Relaxed structures: Pmmn Cu3Al(100) on Pm-3n V3Sb(110)

3 cells of Cu3Al(100) on 2 of V3Sb(110), with [010] along [001]; the film is strained by +2.7% and −3.9% in the plane and +0.2% along its normal. The learned potential PET-MAD placed the film on the substrate, for up to three pairs of terminations. DFT then relaxed up to 6 Å on each side of the interface, with the rest of the substrate held and the rest of the film rigid, and the same atoms of each slab alone.

The interface (18 Al, 54 Cu, 16 Sb and 48 V atoms), relaxed in r2SCAN+rVV10:
136
Lattice="4.8986 0 0 0 13.8553 0 0 0 38.4" pbc="T T F"
Sb 0 0.012 6.653
Sb 2.449 3.448 6.658
Sb 0 6.94 6.653
Sb 2.449 10.376 6.658
V 4.897 4.29 7.566
V 2.447 6.103 7.569
V 4.897 11.217 7.566
V 2.447 13.031 7.569
V 1.224 1.73 8.45
V 3.676 1.73 8.45
V 1.224 8.658 8.45
V 3.676 8.657 8.45
V 2.448 4.378 9.23
V 4.897 6.014 9.227
V 2.448 11.306 9.23
V 4.897 12.942 9.227
Sb 0 3.466 10.145
Sb 2.449 6.926 10.146
Sb 0 10.393 10.145
Sb 2.449 13.853 10.146
V 0 0.877 10.981
V 2.449 2.588 10.982
V 0 7.805 10.981
V 2.449 9.516 10.982
V 1.225 5.196 11.85
V 3.674 5.196 11.85
V 1.225 12.123 11.85
V 3.674 12.123 11.85
V 2.449 0.866 12.716
V 0 2.598 12.716
V 2.449 7.794 12.716
V 0 9.526 12.716
Sb 0 0 13.582
Sb 2.449 3.464 13.582
Sb 0 6.928 13.582
Sb 2.449 10.392 13.582
V 2.45 6.041 14.443
V 0 11.283 14.435
V 2.449 12.972 14.447
V 0 4.344 14.452
V 1.221 1.732 15.295
V 3.678 1.733 15.294
V 1.226 8.654 15.283
V 3.672 8.654 15.284
V 2.442 4.325 16.186
V 0 6.062 16.182
V 2.449 11.261 16.18
V 0.005 12.98 16.177
Sb 4.891 3.475 17.022
Sb 2.448 6.916 16.996
Sb 4.897 10.392 16.976
Sb 2.458 13.848 17.02
V 0.011 0.873 17.989
V 2.443 2.576 17.973
V 4.893 7.813 17.967
V 2.45 9.499 17.963
V 1.226 5.207 18.802
V 3.659 5.22 18.804
V 1.216 12.111 18.77
V 3.689 12.096 18.779
V 2.462 0.915 19.532
V 4.89 2.543 19.522
V 2.395 7.778 19.486
V 0.083 9.534 19.46
Cu 2.442 3.519 20.398
Cu 4.881 6.907 20.43
Cu 2.446 10.459 20.405
Al 0.021 13.77 20.526
Al 4.834 4.496 21.248
Cu 2.376 5.939 21.218
Cu 0.028 11.329 21.201
Cu 2.515 12.85 21.18
Cu 1.239 1.774 21.617
Cu 3.688 1.77 21.631
Cu 1.236 8.675 21.628
Al 3.7 8.739 21.582
Al 2.354 3.074 23.315
Al 1.354 12.134 23.314
Cu 3.804 12.143 23.3
Cu 0.154 0.498 23.365
Cu 2.614 0.504 23.387
Cu 4.8 3.006 23.407
Cu 1.052 5.223 23.366
Cu 3.524 5.242 23.359
Al 2.213 7.398 23.447
Cu 4.686 7.422 23.383
Cu 0.135 9.927 23.405
Cu 2.587 9.937 23.377
Cu 0.793 1.864 25.422
Cu 3.228 1.893 25.424
Cu 1.623 8.835 25.441
Cu 1.914 4.196 25.492
Al 4.368 4.216 25.508
Cu 0.63 6.505 25.505
Cu 3.079 6.481 25.514
Al 4.071 8.819 25.457
Cu 0.498 11.133 25.501
Cu 2.94 11.133 25.477
Cu 1.783 13.428 25.488
Al 4.232 13.421 25.491
Cu 0.589 0.477 27.567
Cu 3.041 0.479 27.569
Al 1.815 2.777 27.567
Cu 4.264 2.778 27.568
Cu 0.589 5.096 27.567
Cu 3.041 5.098 27.569
Al 1.815 7.396 27.567
Cu 4.264 7.396 27.568
Cu 0.589 9.714 27.567
Cu 3.041 9.716 27.569
Al 1.815 12.014 27.567
Cu 4.264 12.015 27.568
Cu 0.592 1.917 29.64
Cu 3.029 1.914 29.642
Cu 1.809 4.215 29.635
Al 4.257 4.229 29.646
Cu 0.592 6.536 29.64
Cu 3.029 6.532 29.642
Cu 1.809 8.834 29.635
Al 4.257 8.847 29.646
Cu 0.592 11.154 29.64
Cu 3.029 11.151 29.642
Cu 1.809 13.452 29.635
Al 4.257 13.466 29.646
Cu 0.596 0.484 31.71
Cu 3.046 0.483 31.714
Cu 4.268 2.793 31.719
Cu 0.596 5.102 31.71
Cu 3.046 5.101 31.714
Cu 4.268 7.411 31.719
Cu 0.596 9.721 31.71
Cu 3.046 9.72 31.714
Cu 4.268 12.029 31.719
Al 1.819 2.797 31.823
Al 1.819 7.416 31.823
Al 1.819 12.034 31.823

The strained slab of Pmmn Cu3Al(100) alone (18 Al and 54 Cu atoms), relaxed in r2SCAN+rVV10:
72
Lattice="4.8986 0 0 0 13.8553 0 0 0 24" pbc="T T F"
Al 4.266 4.191 6.69
Al 4.266 8.809 6.69
Al 4.266 13.427 6.69
Cu 0.595 1.893 6.807
Cu 3.041 1.892 6.809
Cu 1.817 4.203 6.792
Cu 0.594 6.51 6.808
Cu 3.04 6.511 6.808
Cu 1.817 8.822 6.792
Cu 0.593 11.129 6.808
Cu 3.039 11.129 6.808
Cu 1.816 13.441 6.792
Cu 0.581 0.483 8.872
Cu 3.046 0.482 8.873
Al 1.815 2.787 8.87
Cu 4.264 2.801 8.893
Cu 0.582 5.101 8.873
Cu 3.047 5.101 8.872
Al 1.815 7.405 8.87
Cu 4.264 7.42 8.894
Cu 0.582 9.719 8.873
Cu 3.047 9.719 8.873
Al 1.814 12.024 8.87
Cu 4.263 12.038 8.893
Cu 0.595 1.898 10.955
Cu 3.033 1.899 10.955
Cu 1.813 4.218 10.95
Al 4.262 4.216 10.962
Cu 0.595 6.516 10.955
Cu 3.032 6.517 10.955
Cu 1.813 8.837 10.95
Al 4.262 8.835 10.962
Cu 0.594 11.135 10.955
Cu 3.032 11.135 10.955
Cu 1.813 13.455 10.95
Al 4.262 13.453 10.962
Cu 0.587 0.47 13.037
Cu 3.039 0.472 13.038
Al 1.813 2.77 13.037
Cu 4.262 2.771 13.037
Cu 0.587 5.088 13.037
Cu 3.039 5.091 13.038
Al 1.813 7.389 13.037
Cu 4.262 7.389 13.037
Cu 0.587 9.707 13.037
Cu 3.039 9.709 13.038
Al 1.813 12.007 13.037
Cu 4.262 12.007 13.037
Cu 0.59 1.91 15.11
Cu 3.027 1.906 15.111
Cu 1.807 4.208 15.104
Al 4.255 4.222 15.116
Cu 0.59 6.529 15.11
Cu 3.027 6.525 15.111
Cu 1.807 8.827 15.104
Al 4.255 8.84 15.116
Cu 0.59 11.147 15.11
Cu 3.027 11.143 15.111
Cu 1.807 13.445 15.104
Al 4.255 13.459 15.116
Cu 0.594 0.477 17.18
Cu 3.044 0.476 17.183
Cu 4.266 2.785 17.189
Cu 0.594 5.095 17.18
Cu 3.044 5.094 17.183
Cu 4.266 7.404 17.189
Cu 0.594 9.713 17.18
Cu 3.044 9.713 17.183
Cu 4.266 12.022 17.189
Al 1.817 2.79 17.292
Al 1.817 7.409 17.292
Al 1.817 12.027 17.292
